Relaxed structures: P4/mmm Ba2Nb5O9(001) on F-43m HfPdSn(100)

5 cells of Ba2Nb5O9(001) on 4 of HfPdSn(100), with [2-10] along [01-1]; the film is strained by −4.4% and −4.4% in the plane and +3.1% along its normal. The learned potential PET-MAD placed the film on the substrate, for up to three pairs of terminations. DFT then relaxed up to 6 Å on each side of the interface, with the rest of the substrate held and the rest of the film rigid, and the same atoms of each slab alone.

The interface (10 Ba, 28 Hf, 25 Nb, 45 O, 28 Pd and 28 Sn atoms), relaxed in r2SCAN+rVV10:
164
Lattice="0 8.911 0 -8.911 0 0 0 0 48" pbc="T T F"
Pd -2.224 4.452 6.765
Pd -6.68 8.907 6.765
Sn -2.226 2.048 7.911
Sn -6.682 2.405 7.909
Sn -6.682 6.503 7.911
Sn -2.226 6.86 7.909
Hf -4.443 0.002 8.136
Hf -0.012 0.003 8.134
Hf -8.899 4.457 8.136
Hf -4.468 4.459 8.134
Pd -8.91 2.229 9.652
Pd -4.455 2.228 9.653
Pd -4.454 6.684 9.652
Pd 0 6.684 9.653
Sn -8.909 0 11.218
Sn -4.458 0.001 11.219
Hf -6.682 2.232 11.2
Hf -2.227 2.225 11.2
Sn -4.453 4.456 11.218
Sn -0.002 4.456 11.219
Hf -6.682 6.68 11.2
Hf -2.227 6.688 11.2
Pd -6.683 0 12.775
Pd -2.228 0 12.775
Pd -6.683 4.455 12.775
Pd -2.228 4.455 12.775
Hf -4.455 0 14.35
Hf 0 0 14.35
Sn -6.683 2.228 14.35
Sn -2.228 2.228 14.35
Hf -4.455 4.455 14.35
Hf 0 4.455 14.35
Sn -6.683 6.683 14.35
Sn -2.228 6.683 14.35
Pd -4.455 2.228 15.926
Pd 0 2.228 15.926
Pd -4.455 6.683 15.926
Pd 0 6.683 15.926
Sn -4.455 0 17.501
Sn 0 0 17.501
Hf -6.683 2.228 17.501
Hf -2.228 2.228 17.501
Sn -4.455 4.455 17.501
Sn 0 4.455 17.501
Hf -6.683 6.683 17.501
Hf -2.228 6.683 17.501
Pd -6.683 0 19.076
Pd -2.228 0 19.076
Pd -6.683 4.455 19.076
Pd -2.228 4.455 19.076
Hf -4.455 0 20.651
Hf 0 0 20.651
Sn -6.683 2.228 20.651
Sn -2.228 2.228 20.651
Hf -4.455 4.455 20.651
Hf 0 4.455 20.651
Sn -6.683 6.683 20.651
Sn -2.228 6.683 20.651
Pd -4.455 2.228 22.227
Pd 0 2.228 22.227
Pd -4.455 6.683 22.227
Pd 0 6.683 22.227
Hf -6.681 2.218 23.814
Hf -2.217 2.228 23.807
Sn -8.901 4.449 23.787
Sn -4.448 4.458 23.786
Hf -6.679 6.669 23.824
Hf -2.221 6.673 23.821
Sn -8.899 8.909 23.765
Sn -4.445 8.902 23.766
Pd -2.206 0.007 25.327
Pd -6.671 8.896 25.337
Pd -6.675 4.436 25.36
Pd -2.212 4.43 25.359
Hf -4.423 0.139 26.808
Hf -8.891 8.877 26.84
Hf -4.429 4.3 26.858
Hf -8.9 4.407 26.892
Sn -6.562 2.209 27.071
Sn -2.25 2.204 27.091
Sn -6.878 6.653 27.133
Sn -2.034 6.681 27.085
Pd -4.457 6.708 28.033
Pd -8.824 2.115 28.449
Ba -5.834 0.903 30.53
Ba -7.511 4.556 30.573
Ba -0.521 8.051 30.558
Ba -2.263 2.766 30.66
O -8.494 1.853 30.842
Ba -4.002 6.295 30.792
O -3.146 0.1 30.906
O -4.911 3.59 30.889
O -1.303 5.42 30.912
O -6.764 7.207 30.922
Nb -3.134 0.069 32.819
O -1.348 0.956 32.85
Nb -8.476 1.841 32.794
O -6.699 2.729 32.842
Nb -4.919 3.611 32.817
Nb -1.329 5.404 32.827
Nb -6.708 7.195 32.827
O -7.592 0.068 32.862
O -4.026 1.842 32.898
O -0.451 3.622 32.861
O -3.126 4.51 32.858
O -5.807 5.404 32.852
O -8.475 6.295 32.92
O -2.234 7.193 32.861
O -4.917 8.08 32.864
O -3.126 0.056 34.894
Ba -5.807 0.95 34.923
O -8.477 1.844 34.868
Ba -2.235 2.731 34.926
O -4.919 3.628 34.887
Ba -7.584 4.51 34.926
O -1.355 5.4 34.898
Ba -4.02 6.295 34.933
O -6.688 7.193 34.901
Ba -0.458 8.085 34.924
O -7.585 0.059 36.988
O -1.348 0.951 36.989
O -4.021 1.841 36.988
O -6.695 2.733 36.989
O -0.456 3.623 36.988
O -3.13 4.515 36.989
O -5.803 5.406 36.988
O -8.477 6.297 36.989
O -2.239 7.188 36.988
O -4.912 8.079 36.989
Nb -3.13 0.059 37.067
Nb -8.476 1.841 37.067
Nb -4.912 3.623 37.067
Nb -1.347 5.406 37.067
Nb -6.694 7.188 37.067
O -5.803 0.949 39.006
O -2.238 2.732 39.006
O -7.585 4.514 39.006
O -4.021 6.296 39.006
O -0.456 8.078 39.006
Nb -7.581 0.053 39.177
Nb -1.345 0.951 39.177
Nb -4.017 1.835 39.177
Nb -6.692 2.733 39.177
Nb -0.452 3.618 39.177
Nb -3.127 4.515 39.177
Nb -5.799 5.4 39.177
Nb -8.474 6.297 39.177
Nb -2.235 7.182 39.177
Nb -4.91 8.079 39.177
Nb -3.127 0.066 41.18
Nb -8.474 1.848 41.18
Nb -4.91 3.63 41.18
Nb -1.345 5.412 41.18
Nb -6.692 7.194 41.18
O -7.586 0.062 41.286
O -1.348 0.955 41.282
O -4.021 1.844 41.286
O -6.694 2.737 41.282
O -0.457 3.627 41.286
O -3.13 4.519 41.282
O -5.803 5.409 41.286
O -8.477 6.301 41.282
O -2.239 7.191 41.286
O -4.912 8.084 41.282

The strained slab of P4/mmm Ba2Nb5O9(001) alone (10 Ba, 25 Nb and 45 O atoms), relaxed in r2SCAN+rVV10:
80
Lattice="0 8.911 0 -8.911 0 0 0 0 24" pbc="T T F"
Ba -5.773 0.921 6.749
Ba -2.208 2.703 6.75
Ba -7.555 4.486 6.749
Ba -3.99 6.268 6.749
Ba -0.426 8.05 6.75
O -3.101 0.029 6.811
O -8.447 1.811 6.811
O -4.883 3.593 6.811
O -1.318 5.375 6.811
O -6.665 7.158 6.811
O -7.556 0.029 8.79
Nb -3.1 0.029 8.804
O -1.318 0.92 8.79
Nb -8.447 1.811 8.804
O -3.991 1.811 8.79
O -6.665 2.703 8.79
Nb -4.882 3.594 8.804
O -0.427 3.594 8.79
O -3.1 4.485 8.79
O -5.774 5.376 8.79
Nb -1.318 5.376 8.804
O -8.447 6.267 8.79
Nb -6.664 7.158 8.804
O -2.209 7.158 8.79
O -4.883 8.049 8.79
O -3.1 0.029 10.835
O -8.447 1.811 10.835
O -4.883 3.594 10.835
O -1.318 5.376 10.835
O -6.665 7.158 10.835
Ba -5.773 0.92 10.948
Ba -2.209 2.702 10.948
Ba -7.556 4.484 10.948
Ba -3.991 6.267 10.948
Ba -0.427 8.049 10.948
O -7.555 0.029 12.946
O -1.318 0.92 12.947
O -3.991 1.811 12.946
O -6.665 2.702 12.947
O -0.426 3.593 12.946
O -3.1 4.485 12.947
O -5.773 5.375 12.946
O -8.447 6.267 12.947
O -2.209 7.157 12.946
O -4.883 8.049 12.947
Nb -3.1 0.029 13.025
Nb -8.446 1.811 13.025
Nb -4.882 3.593 13.025
Nb -1.317 5.375 13.025
Nb -6.664 7.158 13.025
O -5.773 0.919 14.964
O -2.208 2.701 14.964
O -7.555 4.484 14.964
O -3.991 6.266 14.964
O -0.426 8.048 14.964
Nb -7.551 0.023 15.134
Nb -1.315 0.92 15.135
Nb -3.987 1.805 15.134
Nb -6.662 2.703 15.135
Nb -0.423 3.587 15.134
Nb -3.098 4.485 15.135
Nb -5.769 5.37 15.134
Nb -8.444 6.267 15.135
Nb -2.205 7.152 15.134
Nb -4.88 8.049 15.135
Nb -3.097 0.035 17.138
Nb -8.444 1.817 17.138
Nb -4.88 3.6 17.138
Nb -1.315 5.382 17.138
Nb -6.662 7.164 17.138
O -7.556 0.032 17.244
O -1.318 0.925 17.24
O -3.991 1.814 17.244
O -6.665 2.707 17.24
O -0.427 3.596 17.244
O -3.1 4.489 17.24
O -5.774 5.378 17.244
O -8.447 6.271 17.24
O -2.209 7.161 17.244
O -4.882 8.053 17.24

The strained slab of P4/mmm Ba2Nb5O9(001) alone (10 Ba, 25 Nb and 45 O atoms), relaxed in r2SCAN+rVV10:
80
Lattice="0 8.911 0 -8.911 0 0 0 0 24" pbc="T T F"
O -3.567 0.42 6.775
O -6.241 1.311 6.775
O -0.003 2.202 6.775
O -2.676 3.093 6.775
O -5.349 3.984 6.775
O -8.023 4.875 6.775
O -1.785 5.766 6.775
O -4.458 6.658 6.775
O -7.132 7.549 6.775
O -0.894 8.44 6.775
Nb -1.785 1.311 6.859
Nb -7.131 3.093 6.859
Nb -3.567 4.875 6.859
Nb -0.003 6.658 6.859
Nb -5.349 8.44 6.859
Nb -3.567 0.42 8.858
Nb -6.24 1.31 8.859
Nb -0.002 2.202 8.858
Nb -2.676 3.092 8.859
Nb -5.349 3.984 8.859
Nb -8.023 4.875 8.859
Nb -1.785 5.766 8.858
Nb -4.458 6.657 8.858
Nb -7.131 7.548 8.858
Nb -0.893 8.439 8.858
O -8.023 0.42 9.023
O -4.458 2.202 9.023
O -0.894 3.984 9.023
O -6.24 5.766 9.023
O -2.676 7.548 9.023
O -3.568 0.419 11.042
O -6.241 1.311 11.042
Nb -1.786 1.311 10.986
O -0.003 2.201 11.042
Nb -7.132 3.093 10.986
O -2.676 3.093 11.042
O -5.35 3.984 11.042
O -8.023 4.875 11.042
Nb -3.568 4.875 10.986
O -1.785 5.766 11.042
O -4.458 6.657 11.042
Nb -0.003 6.657 10.986
O -7.132 7.548 11.042
Nb -5.35 8.439 10.986
O -0.894 8.44 11.042
Ba -8.021 0.42 13.038
Ba -4.456 2.202 13.038
Ba -0.892 3.984 13.038
Ba -6.239 5.766 13.038
Ba -2.674 7.549 13.038
O -1.788 1.309 13.171
O -7.134 3.091 13.171
O -3.57 4.873 13.171
O -0.005 6.655 13.171
O -5.352 8.438 13.171
O -3.568 0.419 15.218
O -6.242 1.309 15.217
Nb -1.785 1.31 15.193
O -0.004 2.201 15.218
Nb -7.131 3.092 15.193
O -2.677 3.091 15.217
O -5.35 3.983 15.218
O -8.024 4.873 15.217
Nb -3.567 4.874 15.193
O -1.786 5.766 15.218
O -4.46 6.656 15.217
Nb -0.003 6.656 15.193
O -7.132 7.548 15.218
Nb -5.349 8.438 15.193
O -0.895 8.438 15.217
Ba -8.018 0.42 17.214
O -1.788 1.306 17.24
Ba -4.454 2.203 17.214
O -7.135 3.088 17.24
Ba -0.89 3.985 17.214
O -3.57 4.87 17.24
Ba -6.236 5.767 17.214
O -0.006 6.652 17.24
Ba -2.672 7.549 17.214
O -5.352 8.435 17.24
